Relaxed structures: amorphous Y46Hf38Al16 oxynitride with 35% N

A learned potential made each cell by melting and quenching, and DFT then relaxed it at 0 K.

A cell of the glass, with its volume free (Al6Hf16N21O38Y19), relaxed in r2SCAN+rVV10:
100
Lattice="11.0651 0 0 0 11.0651 0 0 0 11.0651" pbc="T T T"
N 0.61 0.087 0.034
Hf 4.478 0.867 0.002
N 10.505 3.189 0.204
Hf 2.185 9.69 0.204
O 7.047 7.726 0.262
N 1.702 5.453 0.607
Y 10.969 7.426 0.564
O 5.943 10.451 0.696
Hf 3.445 3.822 0.868
Y 6.323 5.66 0.888
O 3.96 8.244 0.854
Y 8.046 9.79 1.091
O 8.258 1.043 1.152
O 7.419 3.778 1.489
N 1.757 2.705 1.617
N 3.262 10.863 1.58
N 4.585 2.297 1.68
O 1.278 8.642 1.71
Hf 0.392 4.304 1.774
Y 10.28 1.248 2.056
Y 2.847 6.989 2.297
O 10.495 6.16 2.432
Hf 4.901 9.749 2.382
Y 6.611 1.812 2.522
O 3.837 5.025 2.515
O 9.684 10.127 2.704
Hf 3.025 1.428 2.761
N 6.955 9.297 3.035
O 6.224 5.899 3.077
O 9.92 3.213 3.153
O 0.924 0.775 3.454
Y 8.056 4.686 3.517
O 4.908 0.291 3.636
O 4.405 8.198 3.565
Y 0.692 9.527 3.702
O 0.969 4.603 3.788
Al 0.373 6.278 4.008
O 7.976 0.886 4.104
O 6.309 3.277 4.138
N 1.649 7.506 4.11
Hf 6.419 7.597 4.103
O 8.277 6.764 4.314
Hf 8.419 10.055 4.353
Y 4.647 4.69 4.481
O 2.971 1.959 4.758
Hf 10.553 3.787 5.022
Al 1.388 1.146 5.164
N 10.051 9.095 5.367
O 10.566 5.931 5.515
N 8.645 3.988 5.648
O 5.26 6.73 5.601
Y 4.201 0.177 5.723
O 7.312 8.742 5.74
N 1.725 10.491 5.693
Y 7.256 2.168 5.819
O 3.002 5.157 5.846
Y 2.982 7.421 5.82
N 0.367 2.341 6.129
Hf 9.102 7.308 6.095
Al 0.244 9.662 6.592
O 4.289 9.201 6.713
O 8.732 0.821 6.827
N 5.832 0.885 7.025
Y 2.216 3.602 7.175
Hf 5.922 7.928 7.19
O 1.391 8.293 7.169
Al 8.058 4.481 7.345
O 3.192 1.486 7.425
N 6.371 3.629 7.55
N 7.494 6.353 7.472
Hf 10.282 1.63 7.781
O 9.967 7.651 7.948
Y 2.467 10.251 8.062
N 0.123 10.729 8.134
Hf 4.92 2.241 8.291
Y 7.37 0.075 8.379
O 3.902 4.193 8.41
O 1.088 5.623 8.448
Al 0.56 7.401 8.447
N 9.259 3.556 8.504
Hf 5.671 5.209 8.732
N 4.749 7.102 8.687
O 6.906 9.041 8.681
O 0.81 2.754 8.871
Y 8.315 7.255 9.477
O 9.181 0.791 9.559
Hf 10.733 4.403 9.551
O 6.144 1.516 9.833
Y 2.82 6.221 9.791
Al 10.437 10.523 9.841
N 1.417 8.123 9.944
N 3.689 10.372 9.906
O 7.214 5.094 10.037
Y 5.258 8.746 10.244
N 3.298 2.345 10.301
O 9.945 6.087 10.297
Y 8.177 2.756 10.625
O 9.563 9.104 10.594
Hf 1.294 1.972 10.716
O 4.597 5.123 10.756

A cell of the glass, with its volume free (Al7Hf15N20O39Y19), relaxed in r2SCAN+rVV10:
100
Lattice="11.0858 0 0 0 11.0858 0 0 0 11.0858" pbc="T T T"
O 1.231 6.49 0.161
Y 7.726 0.634 0.268
O 7.779 2.941 0.286
Y 6.717 6.282 0.508
Y 4.807 9.258 0.528
Y 2.872 1.421 0.568
Hf 3.08 5.63 0.726
O 9.803 1.109 0.945
O 10.158 3.809 1.007
Y 10.3 5.883 0.964
Y 1.368 8.588 1.029
O 3.432 7.647 1.08
O 10.121 8.226 1.391
N 1.349 10.986 1.473
O 4.542 2.482 1.718
N 4.904 5.425 1.772
O 6.273 8.131 1.831
N 2.347 4.132 2.003
N 4.244 10.881 1.973
N 8.336 6.048 2.197
Y 8.562 3.042 2.333
Hf 10.895 0.678 2.641
N 7.27 1.06 2.572
Al 4.156 3.95 2.648
Y 8.231 8.43 2.797
Hf 5.233 1.19 3.053
Al 0.903 3.974 3.139
N 1.772 8.558 3.194
O 10.986 5.497 3.254
Y 4.889 7.094 3.303
N 9.491 10.421 3.325
Hf 2.761 10.46 3.332
N 10.701 2.588 3.418
Hf 9.12 5.661 4.009
O 8.06 3.931 4.274
Y 11.015 9.042 4.26
O 0.997 0.023 4.362
Hf 7.993 0.271 4.363
N 4.687 3.62 4.434
O 4.003 8.948 4.53
N 3.75 0.729 4.66
O 6.558 6.68 4.691
O 3.073 6.347 4.816
N 9.32 7.544 4.804
Al 2.517 8.028 4.832
O 7.184 9.506 4.79
O 1.373 3.973 4.905
O 6.181 1.027 5.112
Hf 10.505 2.821 5.498
Al 4.777 2.131 5.658
Y 6.535 4.649 5.674
O 9.007 1.404 5.757
Hf 3.167 4.48 5.813
Y 0.595 6.08 5.866
N 1.161 8.388 6.023
Y 5.242 10.163 5.999
Hf 7.663 7.804 6.077
N 9.96 4.647 6.181
Y 2.118 0.608 6.308
O 0.529 2.021 6.929
N 3.447 2.65 6.946
O 6.068 2.884 6.915
O 4.779 5.185 7.103
O 7.739 6.071 7.119
O 5.942 8.291 7.298
N 1.999 5.196 7.412
O 8.62 8.889 7.629
N 3.706 10.608 7.571
Y 7.873 1.628 7.701
Y 10.851 8.924 7.714
O 10.842 6.8 7.926
N 6.487 10.961 7.865
Hf 9.395 5.248 8.063
Hf 4.754 3.563 8.448
O 1.066 10.576 8.363
Y 1.621 3.079 8.493
Y 4.618 6.871 8.52
Al 2.613 9.754 8.746
N 8.544 3.591 8.834
O 2.639 7.976 8.915
Hf 7.034 9.313 8.891
Hf 4.811 0.498 9.019
Hf 1.322 6.14 9.096
O 6.125 2.198 9.349
N 11.077 4.545 9.432
O 9.226 1.054 9.481
O 3.588 2.221 9.609
O 5.984 4.88 9.737
O 3.277 5.22 9.808
Al 7.116 3.556 9.912
O 5.872 7.892 10.02
O 11.022 8.851 10.04
O 0.817 1.982 10.267
Hf 10.011 2.959 10.319
O 3.299 10.502 10.255
Y 10.992 0.029 10.351
O 8.862 6.732 10.416
O 5.995 10.64 10.401
O 8.389 9.633 10.549
Al 9.511 8.331 10.787

A cell of the glass, with its volume free (Al6Hf16N21O38Y19), relaxed in r2SCAN+rVV10:
100
Lattice="11.1971 0 0 0 11.1971 0 0 0 11.1971" pbc="T T T"
Hf 3.608 9.101 0.016
N 4.142 0.178 0.114
O 9.158 2.792 0.104
Al 2.96 4.606 0.148
Y 8.43 8.738 0.061
O 0.471 0.883 0.255
O 10.575 8.83 0.335
Y 5.662 6.286 0.389
O 1.724 9.68 0.396
O 6.707 1.293 0.637
Y 0.452 3.071 0.724
N 4.655 4.291 0.744
Y 8.957 5.186 0.729
Hf 8.659 0.934 0.863
O 3.367 7.252 0.865
O 1.642 4.933 1.238
O 7.737 6.958 1.29
Hf 5.792 10.701 1.287
Y 2.312 0.414 1.376
O 7.796 10.204 1.587
O 10.823 6.709 1.767
N 4.056 9.573 2.023
O 10.475 4.064 2.289
Y 0.328 8.744 2.307
O 1.991 2.269 2.529
O 5.466 6.689 2.543
N 7.6 4.477 2.562
Hf 3.712 7.566 2.841
N 8.938 1.229 2.94
Y 4.986 4.353 3.202
Y 0.85 5.5 3.184
Hf 9.021 3.22 3.309
Hf 7.327 6.454 3.31
O 1.805 10.606 3.343
O 5.866 11.096 3.309
O 3.25 5.644 3.737
O 1.769 7.675 3.76
Y 8.151 10.269 3.806
Hf 4.016 10.529 3.882
N 10.18 9.175 3.955
Hf 2.112 2.168 4.491
N 7.673 7.984 4.692
N 4.191 8.708 4.717
N 6.114 5.636 4.821
O 3.885 3.324 4.946
N 1.188 4.059 4.996
O 10.297 6.222 4.98
Y 0.446 10.357 5.076
Al 9.552 7.879 5.185
N 9.204 3.477 5.349
N 3.406 0.659 5.407
Al 2.619 7.878 5.396
O 0.539 1.285 5.453
Hf 5.847 7.495 5.834
O 6.6 2.36 5.874
Hf 2.897 4.885 5.865
O 8.714 10.952 5.87
Hf 8.418 1.694 6.008
Hf 10.788 4.611 6.218
Y 7.253 4.552 6.316
N 3.69 6.729 6.427
N 1.723 8.986 6.532
Y 3.682 10.129 6.949
Y 4.666 2.218 7.03
N 9.896 8.289 7.037
O 5.728 9.234 7.053
O 1.261 5.628 7.345
O 2.916 3.536 7.493
N 6.854 6.674 7.549
Y 1.071 1.257 7.559
O 9.171 5.121 7.642
Al 0.322 8.891 7.74
N 11.196 3.151 7.898
O 8.575 1.667 7.957
O 5.773 4.009 7.992
O 3.069 0.728 8.211
Hf 8.802 7.066 8.248
Y 8.882 10.58 8.163
N 11.156 10.651 8.305
Y 2.813 7.197 8.436
Hf 1.483 4.176 8.839
Al 6.041 5.534 8.787
O 5.45 1.347 8.984
Hf 5.821 8.522 8.96
Y 9.385 3.399 9.106
O 7.857 8.788 9.094
O 0.897 8.144 9.24
N 3.973 9.535 9.16
Al 4.166 0.258 9.515
N 4.914 6.783 9.503
O 2.325 5.717 9.988
O 7.055 4.868 10.223
O 9.387 6.77 10.163
O 10.963 4.571 10.321
Hf 0.011 10.405 10.41
O 2.258 3.149 10.471
N 9.225 10.893 10.463
Y 5.838 2.866 10.587
Y 0.401 6.707 10.885
O 5.903 8.998 11.112

A cell of the glass, with its volume free (Al7Hf16N21O38Y18), relaxed in r2SCAN+rVV10:
100
Lattice="11.0587 0 0 0 11.0587 0 0 0 11.0587" pbc="T T T"
Y 4.527 1.87 0.241
Y 10.622 8.607 0.239
O 5.611 9.073 0.22
O 8.406 9.099 0.316
O 3.418 7.781 0.681
Y 8.737 0.259 0.819
N 3.792 10.903 1.026
N 6.594 0.717 1.073
Y 10.358 5.51 1.342
O 8.164 3.244 1.396
N 2.176 5.008 1.425
Al 5.517 10.321 1.542
Hf 1.231 2.904 1.559
N 8.32 6.502 1.637
O 4.882 5.903 1.666
O 5.358 3.229 1.817
N 0.311 1.044 1.923
N 0.366 7.369 1.949
Y 6.824 5.03 2.221
Hf 2.359 7.073 2.184
O 9.824 9.727 2.326
Y 2.305 0.052 2.666
Hf 6.771 1.923 2.735
O 10.985 3.953 2.747
Hf 3.764 4.383 2.668
N 2.802 2.509 2.879
Y 7.691 8.176 2.973
N 6.076 9.614 3.1
Al 10.353 0.193 3.223
O 8.721 1.027 3.163
O 2.106 8.894 3.305
Hf 10.854 8.453 3.659
Hf 9.507 3.149 3.798
O 2.862 5.985 3.866
N 7.527 3.66 3.984
O 6.65 6.431 4.105
N 5.547 1.504 4.296
O 4.658 4.166 4.556
N 9.2 7.704 4.714
N 10.982 10.362 4.744
Y 5.157 10.376 4.847
Hf 3.535 2.161 4.902
N 2.845 0.252 4.999
O 10.033 1.855 5.216
O 0.741 7.498 5.219
N 9.885 4.587 5.254
Hf 8.238 5.798 5.266
Y 4.573 6.311 5.374
Y 1.083 5.24 5.532
Y 2.157 9.207 5.527
Hf 6.212 3.046 5.627
Y 8.632 10.989 5.822
O 1.929 3.019 5.911
O 4.184 8.516 5.898
Y 0.779 1.094 6.23
O 6.519 10.274 6.537
O 7.475 1.769 6.626
O 7.313 4.477 6.661
Hf 10.253 7.811 6.685
N 4.602 2.475 6.868
N 2.942 5.642 6.894
Y 9.265 3.095 7.014
O 5.829 6.524 7.163
O 8.59 6.675 7.161
O 9.326 9.47 7.399
N 0.215 6.236 7.533
O 9.782 0.905 7.568
O 1.13 8.803 7.571
Y 5.45 8.593 7.785
Y 2.978 3.616 7.885
Y 5.912 0.93 8.086
O 0.241 3.296 8.104
Hf 2.181 6.889 8.241
O 1.434 0.517 8.267
Hf 7.253 5.799 8.335
Al 9.153 10.73 8.665
Al 0.929 10.023 8.848
O 8.748 4.25 8.885
O 4.566 10.486 8.995
Hf 10.705 5.156 9.184
N 3.882 7.742 9.192
O 7.498 10.56 9.249
O 1.668 5.474 9.597
N 6.858 7.508 9.595
Y 0.281 1.875 9.733
O 6.151 2.409 9.755
O 10.468 10.406 9.782
O 4.187 4.934 10.063
O 9.093 1.641 10.181
N 9.889 6.664 10.329
Al 7.055 9.206 10.287
O 1.587 9.284 10.291
Hf 7.823 3.19 10.475
O 7.041 5.206 10.534
Hf 3.597 9.488 10.503
N 2.356 2.696 10.675
Hf 4.92 6.684 10.703
Al 2.607 4.545 10.769
O 10.85 3.844 10.931
Al 8.122 6.769 10.898

A cell of the glass, with its volume free (Al7Hf15N20O39Y19), relaxed in r2SCAN+rVV10:
100
Lattice="11.1825 0 0 0 11.1825 0 0 0 11.1825" pbc="T T T"
N 8.872 0.419 0.03
Y 11.136 0.487 0.028
O 8.274 7.956 0.285
Hf 5.663 2.998 0.398
Hf 4.516 5.999 0.499
Y 1.764 8.385 0.606
O 10.901 2.627 0.846
Y 9.583 6.158 0.839
N 4.12 1.625 1.048
O 3.606 9.732 1.007
O 0.464 9.924 1.296
N 6.474 10.681 1.399
N 7.351 2.475 1.451
O 0.449 6.963 1.732
Al 4.622 11.137 1.753
N 5.181 4.619 1.942
O 3.296 6.971 1.943
O 1.682 4.27 1.989
Hf 7.533 8.787 1.992
Hf 8.199 0.63 2.084
O 9.502 4.701 2.555
O 9.014 7.359 2.633
Y 3.442 2.935 2.963
Y 11.027 3.198 2.962
Hf 1.794 5.995 3.041
N 6.081 7.832 2.95
Y 10.716 8.713 2.967
O 9.856 1.447 3.225
N 8.816 9.973 3.181
Y 3.736 8.846 3.275
Y 6.994 3.422 3.358
N 4.102 11.052 3.599
Hf 5.166 5.99 3.664
O 1.688 8.029 3.935
O 7.408 1.247 3.954
O 5.142 2.54 4.068
O 3.294 5.071 4.158
O 1.763 2.398 4.358
Y 9.121 5.971 4.365
O 0.555 5.58 4.643
Al 8.941 1.653 4.732
N 6.691 5.278 4.744
Al 6.247 8.419 4.754
Hf 5.561 0.682 4.863
O 8.8 3.371 5.028
N 4.566 7.663 4.958
N 10.215 8.037 5.187
Hf 8.8 9.775 5.271
N 6.711 10.12 5.363
Y 2.302 0.45 5.647
Hf 0.954 7.46 5.766
O 7.605 7.833 5.813
O 9.454 0.469 5.873
Y 2.05 3.969 6.161
O 6.61 2.307 6.338
O 4.298 0.55 6.442
Hf 7.315 4.144 6.443
O 1.309 9.477 6.514
O 9.143 5.454 6.594
Y 4.518 6.806 6.873
O 1.373 1.714 7.045
N 2.36 6.314 7.046
O 3.858 3.417 7.103
Hf 9.011 7.434 7.264
Y 6.694 9.47 7.597
N 9.314 9.464 7.583
O 5.726 5.074 7.822
O 11.03 7.179 7.829
O 4.746 8.591 7.933
Y 9.33 0.634 8.093
Y 5.39 1.707 8.07
Hf 0.294 9.3 8.229
O 7.18 0.252 8.311
O 7.948 3.913 8.353
Al 0.94 2.3 8.622
N 1.5 4.13 8.564
Y 10.018 4.648 8.574
N 7.629 6.964 8.727
Hf 3.886 4.439 8.816
Hf 1.516 6.4 8.962
N 10.35 2.508 9.111
O 11.172 10.997 9.118
Al 7.045 5.2 9.244
O 4.335 0.135 9.63
N 1.715 8.451 9.574
O 4.067 2.791 9.798
O 6.511 9.464 9.815
Y 4.194 9.187 9.884
N 6.643 2.081 10.061
O 1.725 1.669 10.212
Al 7.096 7.865 10.207
O 5.605 4.81 10.332
O 11.133 5.646 10.321
N 2.963 5.716 10.363
Hf 6.967 0.139 10.528
Al 3.431 1.326 10.552
O 8.387 4.988 10.573
Y 8.749 2.799 10.835
O 5.499 7.512 10.94
Y 1.222 3.926 10.973

A cell of the glass, with its volume free (Al6Hf16N21O38Y19), relaxed in r2SCAN+rVV10:
100
Lattice="11.1976 0 0 0 11.1976 0 0 0 11.1976" pbc="T T T"
Hf 1.639 0.858 0.248
Y 7.54 9.982 0.306
N 8.856 0.946 0.715
N 6.618 3.344 0.672
O 11.043 6.305 0.741
O 7.898 6.182 0.883
N 3.362 1.768 1.06
Y 2.137 6.595 1.134
Y 5.753 6.868 1.155
Hf 6.857 1.491 1.261
O 2.105 4.423 1.331
Y 11.055 9.53 1.254
Y 4.44 3.828 1.699
O 10.639 3.339 1.768
O 3.752 10.159 1.842
N 0.622 0.407 2.028
Y 7.873 4.438 2.168
Hf 9.953 1.534 2.316
O 9.433 8.499 2.349
N 1.203 8.189 2.369
N 3.892 7.047 2.455
O 7.41 10.761 2.615
Hf 3.986 0.683 2.827
N 5.597 1.89 2.989
Hf 2.994 8.827 3.07
Y 1.424 3.545 3.206
O 8.341 2.417 3.313
N 6.136 5.453 3.257
Y 10.713 6.922 3.342
Hf 8.577 9.498 3.784
O 3.603 4.221 3.95
O 9.067 5.288 3.867
O 9.996 11.096 4.007
O 2.649 1.564 4.093
Hf 0.882 0.339 4.173
Hf 4.334 6.134 4.224
O 7.18 8.102 4.191
N 0.832 5.353 4.294
O 5.086 10.843 4.393
Hf 6.718 0.917 4.503
N 11.136 2.311 4.535
O 1.938 9.888 4.493
Hf 7.353 6.175 4.921
O 3.783 8.169 4.872
O 10.131 8.497 4.895
Hf 9.509 3.565 4.953
O 7.657 10.445 5.507
Y 4.025 2.775 5.588
Y 5.707 9.043 5.637
O 8.589 1.881 5.908
N 5.674 6.61 5.927
O 7.741 4.325 6.094
O 0.848 0.334 6.217
Hf 1.134 5.212 6.227
Y 1.954 8.407 6.184
N 5.897 1.718 6.263
O 2.997 6.112 6.273
O 8.685 6.889 6.371
Y 9.637 11.121 6.41
Al 10.095 7.935 6.58
Hf 0.42 2.321 6.659
N 10.546 4.083 6.693
Al 7.301 2.754 6.797
O 0.327 6.908 6.833
N 2.206 3.173 6.977
Al 4.547 5.982 7.166
N 10.778 9.425 7.473
O 4.631 4.287 7.628
O 2.78 9.393 7.799
Y 8.953 5.325 7.927
O 5.864 9.394 7.904
O 10.656 1.251 8.072
Y 1.305 10.869 8.404
Y 6.413 0.362 8.472
Al 3.206 3.59 8.486
O 7.575 2.588 8.556
O 4.529 6.964 8.62
O 6.947 5.657 8.8
Hf 6.751 7.676 8.863
N 8.887 7.513 8.978
N 8.411 10.849 9.047
Hf 9.796 9.409 9.25
O 2.37 4.87 9.415
O 4.252 2.508 9.465
Y 4.003 9.183 9.646
Y 9.382 1.661 9.797
Y 6.023 3.988 9.817
Al 3.587 6.117 9.898
O 9.762 4.833 9.988
N 2.931 11.195 10.041
O 0.192 10.401 10.324
O 0.478 2.129 10.47
O 2.792 7.58 10.524
Al 4.237 1.174 10.668
N 6.201 8.375 10.651
N 5.97 0.472 10.81
Hf 9.351 6.666 10.905
Y 0.444 4.203 11.055
N 4.666 5.356 11.149
O 9.423 8.766 11.164
